Relaxed structures: Tc3W on amorphous ZrO2

The learned potential PET-MAD made the oxide and the electrode by melting and quenching. DFT then relaxed the atoms toward forces of 0.1 eV/Å.

A periodic stack of oxide and electrode (O84Tc62W21Zr42), relaxed in r2SCAN:
209
Lattice="10.5 0 0 0 10.5 0 0 0 26.3344" pbc="T T T"
O 6.982 5.397 0.009
Zr 1.393 6.022 0.273
Zr 9.752 9.351 0.621
Zr 10.378 2.369 0.818
O 8.382 7.665 0.77
O 3.832 0.344 1.003
Zr 7.146 1.086 0.979
O 0.811 4.255 1.039
O 5.589 2.672 1.123
O 0.615 0.42 1.208
O 0.581 7.753 1.177
O 8.352 2.845 1.369
O 5.416 8.16 1.361
Zr 7.118 4.495 1.836
O 8.113 9.911 1.789
O 2.933 2.597 1.918
O 5.182 5.58 1.877
O 2.46 6.039 2.121
O 2.966 8.696 2.291
Zr 2.327 0.155 2.374
Zr 7.378 8.039 2.444
O 6.274 0.897 2.927
O 0.256 2.577 2.932
O 7.895 6.019 2.878
Zr 4.285 7.192 2.889
Zr 1.683 4.121 3.024
Zr 4.698 2.432 3.145
Zr 1.263 7.584 3.183
O 6.312 3.723 3.539
O 0.372 5.751 3.561
O 0.928 9.605 3.556
O 9.152 8.104 3.66
O 3.364 0.91 3.94
O 3.541 4.027 3.992
O 5.91 7.816 3.993
O 9.044 0.808 4.117
O 2.881 7.218 4.463
O 8.876 4.215 4.656
Zr 9.235 6.245 4.665
Zr 6.992 0.739 4.848
Zr 9.94 2.534 4.934
Zr 9.972 9.674 4.982
O 1.198 3.618 5.068
O 5.347 2.02 5.164
Zr 6.812 4.006 5.515
O 0.349 7.637 5.545
O 7.937 9.463 5.55
O 7.304 6.071 5.793
O 7.928 2.268 5.889
Zr 3.825 0.614 5.992
Zr 3.06 4.071 6.012
O 2.307 9.768 6.02
O 5.59 10.052 5.978
Zr 6.336 7.978 6.228
O 5.044 4.481 6.295
O 10.296 0.772 6.444
Zr 2.397 7.724 6.506
O 4.434 7.718 6.662
O 2.897 2.249 6.766
O 2.489 5.705 6.99
Tc 9.955 7.615 7.458
W 8.53 10.019 7.487
W 8.335 5.817 7.769
Tc 7.802 2.459 7.999
Tc 1.653 10.229 7.957
Tc 6.052 0.09 8.104
Tc 5.491 3.938 8.264
W 10.209 1.362 8.588
Tc 3.254 2.557 8.786
Tc 4.593 8.142 8.76
W 3.072 5.697 8.92
Tc 7.421 8.359 8.895
Tc 9.666 3.911 9.083
W 3.709 0.088 9.217
Tc 0.488 6.29 9.258
W 5.998 5.978 9.356
Tc 1.934 8.474 9.689
W 9.998 9.202 9.667
Tc 8.014 0.621 9.915
Tc 5.621 1.985 9.952
Tc 1.524 3.667 10.027
Tc 8.485 6.201 10.221
Tc 7.527 3.552 10.447
Tc 1.213 0.595 10.682
Tc 4.224 4.292 10.754
W 5.803 9.7 10.803
W 4.524 7.181 11.183
Tc 9.849 2.191 11.254
Tc 2.212 6.255 11.33
Tc 3.326 1.827 11.486
Tc 7.758 8.384 11.568
Tc 10.136 4.769 11.732
W 10.285 7.522 11.656
Tc 3.37 9.537 11.718
Tc 6.552 5.544 11.908
Tc 9.568 10.257 12.148
Tc 7.258 1.193 12.172
Tc 5.57 3.125 12.567
W 1.947 3.824 12.65
Tc 1.252 9.201 12.941
W 8.258 3.657 13.155
W 5.02 0.312 13.296
Tc 4.115 5.253 13.344
Tc 0.996 1.541 13.382
Tc 6.151 7.576 13.535
Tc 8.802 6.215 13.559
Tc 1.133 6.39 13.601
W 3.567 7.915 13.688
Tc 7.346 9.787 13.93
Tc 9.078 1.406 14.135
Tc 3.614 2.581 14.141
W 9.62 8.634 14.395
Tc 10.449 3.908 14.543
W 2.76 0.02 14.575
Tc 6.417 5.06 14.594
Tc 6.593 2.267 14.781
Tc 2.406 5.095 15.518
Tc 0.396 0.032 15.639
Tc 5.195 9.077 15.573
Tc 1.856 8.027 15.661
Tc 10.277 6.337 15.794
Tc 4.483 6.542 15.766
W 7.507 7.292 15.86
Tc 4.674 3.751 16.148
W 4.832 1.056 16.172
Tc 8.274 4.285 16.208
Tc 7.587 0.151 16.315
Tc 2.028 2.362 16.271
Tc 9.743 2.033 16.62
Tc 0.489 4.294 17.107
Tc 2.621 9.962 17.233
Tc 9.896 8.667 17.271
Tc 7.205 2.527 17.367
Tc 6.028 5.681 17.46
Tc 4.129 7.937 17.764
W 8.925 6.114 17.889
W 1.584 6.915 17.86
Tc 3.617 2.17 18.108
W 3.279 4.822 18.053
Tc 7.494 8.573 18.055
Tc 5.257 10.101 18.106
Tc 1.06 0.841 18.273
Tc 9.012 0.38 18.351
O 6.947 3.065 19.3
O 5.006 5.291 19.425
O 8.819 5.337 19.805
O 5.735 0.229 19.97
O 1.423 7.112 20.003
Zr 6.894 6.337 20.101
O 7.306 8.307 20.146
O 8.537 1.175 20.21
O 3.726 1.994 20.207
O 2.467 4.573 20.235
Zr 0.44 5.298 20.207
Zr 0.854 9.113 20.318
O 1.507 0.581 20.375
O 0.112 3.237 20.398
Zr 5.255 3.375 20.388
Zr 3.532 6.638 20.541
Zr 8.531 3.185 20.629
O 3.039 8.741 20.924
Zr 3.938 10.479 20.93
Zr 7.39 10.18 20.995
Zr 1.945 2.546 21.121
O 9.501 9.326 21.11
O 6.959 4.559 21.379
O 5.394 6.999 21.421
O 4.429 4.195 22.04
O 6.144 2.181 22.073
O 10.422 5.719 22.087
O 5.61 9.892 22.363
O 2.962 1.032 22.466
O 9.006 3.116 22.65
O 3.059 6.448 22.58
O 0.95 8.62 22.697
O 7.984 0.201 23.047
O 1.673 3.479 22.956
Zr 9.527 9.211 23.147
Zr 5.733 7.84 23.215
Zr 6.444 4.062 23.335
O 7.799 7.922 23.265
O 0.036 0.509 23.66
Zr 3.285 4.593 23.677
Zr 5.711 1.067 23.809
Zr 10.169 4.755 23.809
O 8.092 5.224 23.913
Zr 2.272 7.757 23.94
O 4.074 8.697 23.971
O 5.263 5.649 24.059
Zr 8.967 1.744 24.174
Zr 1.991 0.683 24.26
O 4.668 2.967 24.305
O 1.637 5.789 24.515
O 7.08 2.414 24.593
O 4.009 0.676 24.912
O 9.562 8.637 25.102
O 10.033 3.139 25.169
Zr 8.146 6.878 25.237
O 2.033 9.462 25.241
O 6.056 7.711 25.28
O 9.968 5.975 25.513
O 1.876 2.046 25.714
O 6.198 0.076 25.801
O 3.525 4.56 25.916
O 3.278 7.277 25.993
O 9.004 0.842 26.147
Zr 4.339 9.293 26.091
Zr 5.01 6.079 26.21
Zr 3.801 2.413 26.291

A periodic stack of oxide and electrode (O84Tc62W21Zr42), relaxed in r2SCAN:
209
Lattice="10.5 0 0 0 10.5 0 0 0 26.3738" pbc="T T T"
Zr 7.311 0.699 0.189
Zr 2.055 3.244 0.36
Zr 7.036 5.539 0.561
Zr 9.365 3.067 0.846
O 2.866 1.448 1.104
O 0.448 4.573 1.132
O 3.187 6.727 1.133
Zr 9.294 8.577 1.072
O 5.446 1.357 1.226
O 0.482 2.095 1.451
O 0.351 7.077 1.502
O 3.471 4.016 1.626
Zr 2.082 8.467 1.619
O 7.98 1.9 1.763
O 0.395 9.691 1.804
O 8.418 4.638 1.921
O 7.928 9.834 1.939
O 5.888 5.127 2.251
O 8.444 7.216 2.462
Zr 4.217 2.366 2.593
O 2.854 10.02 2.768
Zr 3.858 5.79 2.857
Zr 1.012 0.794 2.987
Zr 10.149 5.713 2.972
O 5.113 7.546 3.139
O 2.623 7.602 3.444
Zr 7.588 0.747 3.493
O 1.638 5.21 3.649
O 5.986 9.97 3.572
O 2.394 2.143 3.699
O 6.182 2.394 3.712
Zr 7.059 8.104 3.668
O 9.629 1.385 3.829
Zr 7.064 4.333 3.759
O 4.184 3.949 3.975
Zr 4.157 9.199 4.121
O 9.117 4.178 4.312
O 10.397 7 4.505
O 8.387 9.46 4.516
O 7.005 6.198 4.585
O 0.996 10.236 4.929
O 4.19 0.612 5.145
Zr 2.373 3.846 5.065
O 3.669 5.902 5.277
Zr 1.877 6.966 5.276
Zr 9.525 2.465 5.603
O 5.819 8.285 5.574
O 7.506 1.478 5.688
O 0.974 2.416 5.801
O 6.271 4.143 5.829
O 3.057 8.676 5.789
Zr 9.839 9.214 5.857
Zr 5.491 2.169 6.124
Zr 5.522 6.181 6.081
Zr 2.395 0.769 6.169
O 3.443 2.729 6.407
O 1.239 5.161 6.377
O 8.617 7.541 6.55
O 9.596 0.604 6.72
O 0.632 7.746 6.735
Zr 9.823 5.913 6.899
O 8.994 3.943 7.007
W 6.024 9.067 7.354
W 7.712 0.61 7.623
Tc 3.352 8.726 7.786
Tc 6.992 4.294 7.882
Tc 4.817 0.576 8.425
W 8.245 8.201 8.393
Tc 3.248 2.658 8.523
Tc 5.73 6.933 8.722
W 0.949 7.98 8.691
Tc 10.041 10.418 8.71
Tc 1.363 4.937 8.822
Tc 2.131 10.455 8.984
W 9.222 3.723 9.128
Tc 4.64 4.538 9.068
W 3.128 6.663 9.273
W 6.369 2.421 9.37
Tc 9.479 6.153 9.679
Tc 1.052 2.321 9.803
Tc 4.663 8.946 9.964
W 6.839 10.203 10.075
Tc 7.019 5.345 10.188
W 8.915 1.391 10.316
Tc 9.701 8.711 10.541
Tc 2.801 4.056 10.798
W 3.602 1.181 10.889
Tc 7.127 7.818 10.937
W 2.417 8.938 11.135
W 1.268 6.562 11.319
Tc 0.57 0.331 11.459
Tc 4.337 6.428 11.536
Tc 5.223 3.759 11.578
W 0.081 4.221 11.597
Tc 8.051 3.678 11.678
Tc 6.679 1.406 11.982
W 8.99 6.607 12.315
Tc 5.131 9.47 12.338
Tc 8.564 9.944 12.421
Tc 1.736 2.359 12.505
Tc 6.576 5.53 12.817
Tc 9.399 2.038 12.964
Tc 0.193 8.691 13.032
Tc 2.842 4.666 13.239
W 4.481 1.735 13.269
Tc 2.617 10.326 13.4
Tc 2.794 7.683 13.459
W 6.937 8.111 13.647
Tc 0.648 6.098 13.867
Tc 8.894 4.593 14.028
Tc 6.774 2.993 14.12
Tc 4.818 6.821 14.346
Tc 6.862 0.326 14.365
W 0.482 0.725 14.448
Tc 0.635 3.62 14.651
Tc 4.63 9.611 14.837
Tc 4.728 4.269 14.853
Tc 8.958 9.537 15.034
Tc 2.74 2.4 15.112
Tc 9.145 7.106 15.248
Tc 6.987 5.543 15.409
Tc 1.102 8.432 15.361
Tc 8.798 2.036 15.456
W 2.49 5.689 15.749
W 5.112 1.526 15.952
Tc 2.522 0.099 16.167
Tc 6.47 8.257 16.265
Tc 3.472 7.975 16.558
Tc 9.183 4.301 16.72
Tc 6.784 3.334 16.911
Tc 7.534 0.581 17.051
Tc 0.862 2.124 17.103
Tc 4.993 5.957 17.111
Tc 0.247 6.832 17.08
W 10.245 10.316 17.099
W 3.697 3.553 17.285
Tc 1.232 4.443 17.476
Tc 7.736 6.071 17.617
Tc 4.863 9.84 17.587
Tc 8.507 8.612 17.666
Tc 1.55 8.891 18.064
Tc 9.144 2.344 18.205
Tc 2.673 0.983 18.407
Tc 5.075 1.714 18.464
Tc 5.718 4.701 18.902
O 0.981 5.256 19.262
O 8.075 8.581 19.628
O 4.564 10.365 19.57
Zr 2.769 6.261 19.672
O 5.894 2.607 20.074
O 9.228 3.087 20.119
O 1.539 8.143 20.067
Zr 6.287 9.344 20.24
Zr 10.001 8.474 20.259
O 4.017 4.766 20.358
O 9.543 6.42 20.838
O 9.845 10.371 20.786
O 3.766 7.577 20.903
Zr 2.938 9.569 20.855
Zr 4.109 2.905 21.04
Zr 0.019 4.608 20.985
O 6.757 4.844 20.981
O 6.404 7.542 21.245
O 7.077 0.406 21.293
O 2.817 1.276 21.275
Zr 7.543 2.926 21.259
O 1.799 5.613 21.564
Zr 7.855 6.204 21.957
O 4.817 9.54 21.951
O 5.633 2.494 22.544
O 0.721 3.372 22.495
O 8.81 4.375 22.47
O 9.652 8.456 22.549
Zr 8.962 10.49 22.521
Zr 4.878 7.279 22.634
O 1.843 9.684 22.587
O 8.23 1.93 22.936
O 3.261 3.266 22.973
Zr 5.733 0.444 23.133
Zr 1.987 1.42 23.183
O 0.005 0.905 23.499
Zr 2.218 5.018 23.456
O 6.924 6.777 23.625
Zr 0.872 8.116 23.636
O 7.247 9.711 23.577
O 2.73 7.203 23.66
O 4.419 5.447 23.829
O 0.337 6.088 23.83
Zr 9.702 2.94 23.98
O 3.684 0.641 24.071
O 4.946 8.342 24.292
Zr 5.129 3.449 24.413
O 1.197 2.742 24.9
O 5.982 1.451 24.972
Zr 6.94 8.279 25.116
O 9.405 4.37 25.478
O 3.803 2.828 25.63
O 2.147 5.349 25.556
Zr 3.77 7.143 25.6
O 0.521 8.107 25.579
O 8.795 1.887 25.653
O 6.51 4.185 25.668
Zr 0.136 5.984 25.926
O 8.465 9.543 25.855
Zr 4.208 0.558 26.135
O 8.469 6.932 26.181
O 5.876 9.728 26.189
O 5.703 6.912 26.287
O 3.178 9.063 26.345

A periodic stack of oxide and electrode (O84Tc62W21Zr42), relaxed in r2SCAN:
209
Lattice="10.5 0 0 0 10.5 0 0 0 26.2258" pbc="T T T"
O 2.742 2.301 0.093
Zr 7.455 9.519 0.126
Zr 3.821 4.277 0.21
Zr 7.268 2.162 0.263
O 9.194 3.453 0.269
O 5.622 5.398 0.438
O 1.618 8.403 0.612
O 8.5 0.694 0.947
O 0.743 0.896 0.904
O 9.59 9.037 0.884
O 6.01 0.36 1.012
O 2.817 5.949 0.99
O 3.385 0.108 1.565
O 8.088 5.699 1.64
O 0.893 3.423 1.734
O 0.19 6.015 1.663
Zr 5.859 6.97 1.743
O 7.222 3.146 1.97
O 4.474 8.373 1.978
O 7.248 8.525 2.037
Zr 9.175 7.409 2.098
Zr 2.441 1.849 2.211
O 3.381 3.809 2.242
Zr 9.303 3.97 2.326
Zr 9.897 0.141 2.461
Zr 2.35 8.799 2.475
Zr 1.916 5.179 2.745
Zr 5.228 10.276 2.937
O 0.108 8.561 3.127
O 1.391 0.151 3.219
O 4.599 1.764 3.226
O 9.714 2.046 3.289
O 6.94 0.786 3.597
O 5.906 6.336 3.555
O 2.283 7.088 3.555
Zr 6.497 2.718 3.839
O 0.111 4.529 4.007
O 3.548 9.694 4.049
O 8.121 4.091 4.106
O 8.815 6.985 4.121
O 2.051 2.265 4.253
O 9.049 10.095 4.329
O 6.007 9.215 4.663
O 2.639 5.018 4.768
Zr 0.141 2.639 5.091
O 5.412 3.874 5.099
Zr 6.313 7.307 5.229
Zr 10 8.496 5.179
Zr 2.352 0.154 5.294
Zr 3.503 3.304 5.407
Zr 9.13 5.33 5.391
Zr 7.41 10.459 5.465
O 1.539 8.746 5.572
Zr 2.394 6.837 5.704
O 0.344 0.745 5.879
O 3.938 1.282 5.886
O 4.397 7.146 5.908
O 7.018 1.971 5.953
O 0.213 6.546 6.067
O 8.059 8.354 6.069
O 7.321 5.638 6.361
O 1.646 3.149 6.503
O 9.408 3.573 6.514
Zr 6.296 3.79 7.087
O 4.18 4.046 7.286
W 9.938 0.649 7.65
Tc 4.769 0.811 7.648
Tc 4.886 7.15 7.89
Tc 8.342 9.237 7.923
Tc 0.316 5.757 8.138
Tc 7.09 1.311 8.228
W 7.212 6.557 8.221
W 1.67 2.962 8.422
W 9.471 3.072 8.577
Tc 2.786 8.732 8.61
W 3.11 5.349 8.789
W 5.837 9.289 8.809
Tc 2.851 0.743 8.961
Tc 0.547 9.565 9.038
Tc 4.575 3.212 9.215
Tc 9.239 7.836 9.721
W 8.899 5.22 9.84
Tc 5.863 5.23 9.919
W 1.306 7.002 9.937
Tc 8.545 0.573 10.237
Tc 7.211 2.872 10.312
Tc 5.172 1.044 10.405
W 0.451 1.32 10.367
Tc 0.868 4.282 10.386
Tc 4.139 7.419 10.459
W 7.093 7.13 11.105
W 2.793 9.701 11.059
Tc 2.918 2.303 11.153
Tc 3.402 4.905 11.273
Tc 5.632 9.319 11.369
Tc 0.33 9.22 11.625
W 9.419 3.051 11.764
Tc 8.242 9.14 11.799
Tc 5.346 3.188 12.197
Tc 9.798 6.545 12.172
Tc 7.46 4.753 12.3
Tc 1.972 7.095 12.345
Tc 6.977 1.091 12.354
W 5.186 6.178 12.634
Tc 1.59 1.17 12.842
Tc 1.229 4.429 12.819
W 4.281 0.566 13.043
Tc 9.517 0.636 12.978
Tc 4.001 8.401 13.339
Tc 6.646 8.979 13.735
W 3.229 3.174 13.9
W 1.634 9.284 13.938
Tc 9.465 8.622 13.982
Tc 7.898 2.821 14.05
Tc 9.551 4.723 14.246
Tc 3.172 5.851 14.248
W 7.723 6.486 14.217
Tc 0.374 2.567 14.462
Tc 0.704 6.676 14.573
Tc 5.593 4.476 14.658
W 5.642 1.877 14.937
Tc 7.936 0.269 15.029
Tc 5.343 7.24 15.286
Tc 2.987 0.586 15.401
W 0.082 0.283 15.478
Tc 2.801 8.046 15.849
Tc 5.27 9.792 15.795
Tc 1.455 4.451 15.851
Tc 7.871 8.335 16.166
Tc 7.592 4.121 16.357
Tc 0.127 8.437 16.421
Tc 9.297 2.344 16.519
Tc 3.698 3.084 16.48
Tc 3.835 5.615 16.703
W 9.439 5.91 16.667
Tc 6.962 1.208 17.138
Tc 1.345 1.891 17.133
W 6.552 6.394 17.274
Tc 4.452 0.984 17.533
Tc 8.989 10.206 17.503
Tc 1.421 6.472 17.554
Tc 1.847 10.057 17.596
Tc 4.469 8.169 17.677
Tc 5.724 3.924 17.769
Tc 10.19 3.934 18.163
Tc 6.574 9.409 18.232
Tc 2.122 4.027 18.319
Tc 8.885 7.537 18.453
O 1.836 6.077 19.53
O 4.374 1.228 19.568
O 6.427 3.597 19.642
O 4.019 7.901 19.643
O 2.033 9.922 19.581
O 3.603 3.843 19.742
Zr 7.617 5.295 19.75
Zr 3.864 5.914 19.751
O 9.93 8.472 20.007
Zr 4.054 9.841 20.117
O 9.495 4.462 20.185
O 6.189 9.458 20.323
Zr 0.114 6.53 20.641
Zr 4.985 2.723 20.811
Zr 7.917 8.525 20.921
O 6.519 6.534 21.016
Zr 0.555 9.893 20.979
O 1.144 1.465 21.294
Zr 0.089 3.18 21.504
O 1.44 7.989 21.606
O 9.037 10.259 21.592
O 3.753 5.665 21.835
O 0.929 4.972 21.987
O 9.202 7.124 22.124
O 3.5 10.085 22.124
O 5.899 1.327 22.152
O 5.956 4.076 22.269
O 3.535 2.849 22.359
O 9.082 2.54 22.53
Zr 5.583 6.141 22.744
O 7.194 8.815 22.929
O 0.914 10.101 22.999
Zr 2.363 1.181 23.118
O 4.53 7.992 23.091
Zr 5.499 9.891 23.211
Zr 2.54 4.609 23.286
Zr 2.391 8.39 23.304
Zr 8.795 0.76 23.363
O 1.3 2.865 23.628
Zr 5.635 2.768 23.792
O 7.231 6.111 23.937
Zr 8.824 7.551 24.038
O 4.285 1.134 24.061
O 2.454 6.546 24.187
O 4.346 4.446 24.376
O 7.12 1.015 24.52
O 0.499 8.03 24.524
O 8.936 9.532 24.717
O 10.241 1.215 24.799
O 7.169 3.592 24.931
O 2.468 10.143 24.859
O 5.496 9.525 25.199
O 9.63 6.028 25.263
O 1.743 4.509 25.427
Zr 0.441 9.847 25.58
Zr 7.727 5.309 25.801
Zr 0.64 2.742 25.898
Zr 1.166 6.52 25.897
Zr 4.278 0.547 26.014
O 7.533 7.521 25.958
O 5.216 2.479 26.063

A periodic stack of oxide and electrode (O84Tc62W21Zr42), relaxed in r2SCAN:
209
Lattice="10.5 0 0 0 10.5 0 0 0 26.147" pbc="T T T"
Zr 7 8.589 0.007
O 7.73 0.015 0.083
O 5.726 3.823 0.136
Zr 3.195 9.116 0.099
O 8.286 3.088 0.244
Zr 7.485 5.183 0.202
O 2.253 5.504 0.186
Zr 6.66 1.816 0.325
Zr 4.299 5.558 0.579
O 8.27 7.122 0.928
O 10.117 1.346 0.966
O 0.173 3.811 1.28
O 10.008 9.164 1.299
O 3.796 7.508 1.41
O 2.311 10.286 1.367
O 5.233 1.273 1.705
O 0.353 6.712 1.833
O 6.264 9.005 1.954
O 3.419 4.237 2.091
O 8.001 4.663 2.121
Zr 1.466 5.011 2.08
O 5.731 5.88 2.141
O 7.643 1.686 2.244
Zr 0.712 0.283 2.402
Zr 9.13 2.974 2.469
Zr 4.048 2.407 2.924
Zr 5.144 7.678 3.036
Zr 9.485 8.011 3.01
Zr 6.586 0.206 3.22
O 2.145 1.662 3.172
O 8.509 9.847 3.606
O 5.744 3.34 3.696
O 10.156 1.65 3.752
Zr 6.881 5.028 3.813
O 0.528 9.312 3.798
O 0.939 4.2 3.911
O 7.952 7.021 3.928
O 4.833 0.783 4.25
O 3.57 8.379 4.157
O 8.754 4.102 4.4
O 0.138 6.899 4.491
O 6.102 9.067 4.542
O 5.564 6.427 4.662
O 7.278 1.355 5.023
Zr 1.506 2.451 5.006
O 3.544 2.897 5
Zr 1.747 8.131 5.052
Zr 9.065 0.517 5.319
Zr 10.127 5.169 5.452
Zr 5.569 2.505 5.685
Zr 4.461 9.694 5.736
Zr 7.315 7.8 5.828
O 2.415 9.959 5.83
O 2.746 6.462 5.915
O 6.341 4.447 5.971
O 0.285 1.256 6.161
O 8.602 9.275 6.242
O 8.547 6.186 6.45
O 0.991 3.948 6.452
Zr 4.635 5.928 6.535
O 5.376 7.933 6.672
O 5.077 0.83 6.832
Tc 7.639 4.525 7.601
Tc 1.869 7.044 7.736
Tc 2.696 3.868 7.825
Tc 2.093 9.423 7.796
Tc 0.223 1.1 8.237
Tc 3.487 1.535 8.17
Tc 10.323 3.771 8.177
Tc 8.143 9.668 8.303
W 6.249 0.724 8.539
Tc 9.213 6.609 8.459
Tc 8.241 2.326 8.574
Tc 6.105 8.005 8.639
Tc 5.292 3.525 8.663
Tc 3.801 5.797 9.097
Tc 4.072 9.538 9.204
Tc 6.668 5.777 9.347
Tc 0.001 8.541 9.252
Tc 0.937 5.621 9.466
Tc 1.673 0.332 9.987
Tc 2.219 3.265 10.143
W 9.246 0.224 10.405
W 2.309 8.048 10.408
W 4.339 1.587 10.486
Tc 10.267 2.531 10.452
Tc 9.113 4.894 10.585
W 8.205 7.904 10.72
W 7.062 2.471 10.798
Tc 6.348 9.958 10.791
W 4.948 7.347 10.939
Tc 5.141 4.313 11.027
Tc 2.684 5.617 11.414
Tc 0.342 6.753 11.782
Tc 3.745 9.892 11.894
W 7.161 5.561 11.979
Tc 2.007 1.475 12.148
W 0.335 9.347 12.129
Tc 0.683 3.902 12.382
Tc 5.681 1.478 12.783
Tc 3.563 3.342 12.769
W 7.89 10.317 12.792
Tc 8.503 2.927 12.859
Tc 6.088 8.214 12.988
Tc 10.259 1.288 13.256
Tc 4.641 5.851 13.252
Tc 8.691 7.87 13.347
W 3.155 7.972 13.383
W 9.468 5.427 13.489
Tc 6.062 3.729 13.894
Tc 2.054 5.484 13.871
Tc 2.074 10.37 14.085
Tc 5.003 10.075 14.364
Tc 6.926 6.252 14.509
W 0.72 7.698 14.505
W 1.698 2.85 14.656
Tc 9.768 9.854 14.882
W 7.186 1.338 14.987
Tc 3.902 1.837 15.334
Tc 3.972 4.512 15.413
Tc 7.104 8.892 15.503
Tc 9.608 2.15 15.595
Tc 8.24 4.335 15.572
Tc 4.828 7.446 15.556
Tc 0.175 4.755 15.716
Tc 9.27 7.067 15.972
W 3.049 9.263 16.133
W 1.197 0.805 16.313
W 2.305 6.447 16.382
W 6.214 3.45 16.633
W 5.586 0.374 16.946
Tc 6.758 6.397 17.013
Tc 8.547 10.16 17.072
Tc 2.101 3.81 17.187
Tc 0.489 8.719 17.268
Tc 4.198 2.913 17.733
Tc 10.26 3.05 17.819
Tc 4.575 5.683 17.792
Tc 3.154 0.499 17.911
Tc 7.834 2.082 17.868
W 8.738 5.016 17.994
Tc 5.689 8.744 18.002
Tc 0.402 6.159 18.087
Tc 3.317 7.833 18.209
Tc 8.389 8.048 18.209
O 0.508 9.604 19.26
O 0.334 2.436 19.711
O 4.757 2.834 19.737
O 7.838 5.38 19.787
O 5.246 5.454 19.795
O 2.769 0.741 19.938
O 7.364 1.743 19.921
Zr 7.385 10.225 19.903
Zr 6.644 3.642 20.043
O 0.595 6.131 20.196
O 2.864 7.824 20.194
O 5.719 8.838 20.21
O 8.493 8.364 20.433
Zr 0.171 8.066 20.491
Zr 0.629 0.666 20.588
O 2.404 4.233 20.645
Zr 6.759 6.887 20.598
Zr 0.29 4.184 20.782
Zr 3.456 5.961 20.75
Zr 3.743 9.603 20.82
Zr 3.392 2.452 21.08
O 9.229 0.38 21.22
O 8.777 3.69 21.504
O 1.719 9.522 21.668
O 5.225 6.324 21.982
O 1.501 1.875 22.068
O 6.278 3.041 22.107
O 6.881 10.418 22.138
O 4.138 0.817 22.155
O 7.914 6.701 22.36
Zr 8.041 1.741 22.543
O 10.303 8.265 22.534
O 2.638 6.566 22.563
O 0.371 4.784 22.729
O 4.272 8.788 22.697
O 3.514 3.423 22.918
Zr 8.392 8.945 22.886
Zr 8.806 4.978 23.21
Zr 1.825 8.399 23.463
O 8.931 0.163 23.778
Zr 5.021 7.13 23.802
Zr 5.179 10.48 23.758
Zr 2.382 1.693 23.946
O 9.112 2.918 23.866
Zr 5.367 3.447 23.945
O 6.54 8.638 23.991
Zr 2.111 5.254 24.135
O 7.022 4.758 24.214
O 6.653 1.648 24.277
O 2.886 10.183 24.327
O 0.802 6.719 24.389
O 4.24 5.2 24.57
O 0.597 1.155 24.821
O 4.298 1.798 24.776
O 3.295 7.563 24.834
O 1.606 3.415 24.86
O 8.874 8.406 24.974
O 9.346 5.329 25.323
O 0.978 8.916 25.395
Zr 10.235 2.901 25.546
Zr 9.802 10.282 25.629
O 5.075 9.661 25.716
O 5.952 6.731 25.761
Zr 10.245 7.217 26.053
